Relaxed crystal structures

Fe7GaAl4 (P-3m1), relaxed in r2SCAN:
{"group": "P-3m1", "cell": {"a": 4.132, "c": 10.187}, "sites": [["Fe", "1a", 0, 0, 0], ["Fe", "2c", 0, 0, 0.2372], ["Fe", "2d", "1/3", "2/3", 0.1833], ["Fe", "2d", "1/3", "2/3", 0.4254], ["Ga", "1b", 0, 0, 0.5], ["Al", "2d", "1/3", "2/3", 0.6696], ["Al", "2d", "1/3", "2/3", 0.9244]]}

Fe7GaAl4 (Cm), relaxed in r2SCAN:
{"group": "Cm", "cell": {"a": 8.334, "b": 3.663, "c": 10.538, "beta": 109.16}, "sites": [["Fe", "2a", 0, 0, 0], ["Fe", "2a", 0.0028, 0, 0.5012], ["Fe", "2a", 0.3319, 0, 0.3331], ["Fe", "2a", 0.3358, 0, 0.8347], ["Fe", "2a", 0.3449, 0, 0.5795], ["Fe", "2a", 0.6641, 0, 0.1671], ["Fe", "2a", 0.6688, 0, 0.669], ["Ga", "2a", 0.3321, 0, 0.0844], ["Al", "2a", 0.6662, 0, 0.9157], ["Al", "2a", 0.6728, 0, 0.4243], ["Al", "2a", 0.9954, 0, 0.7441], ["Al", "2a", 0.9993, 0, 0.2521]]}
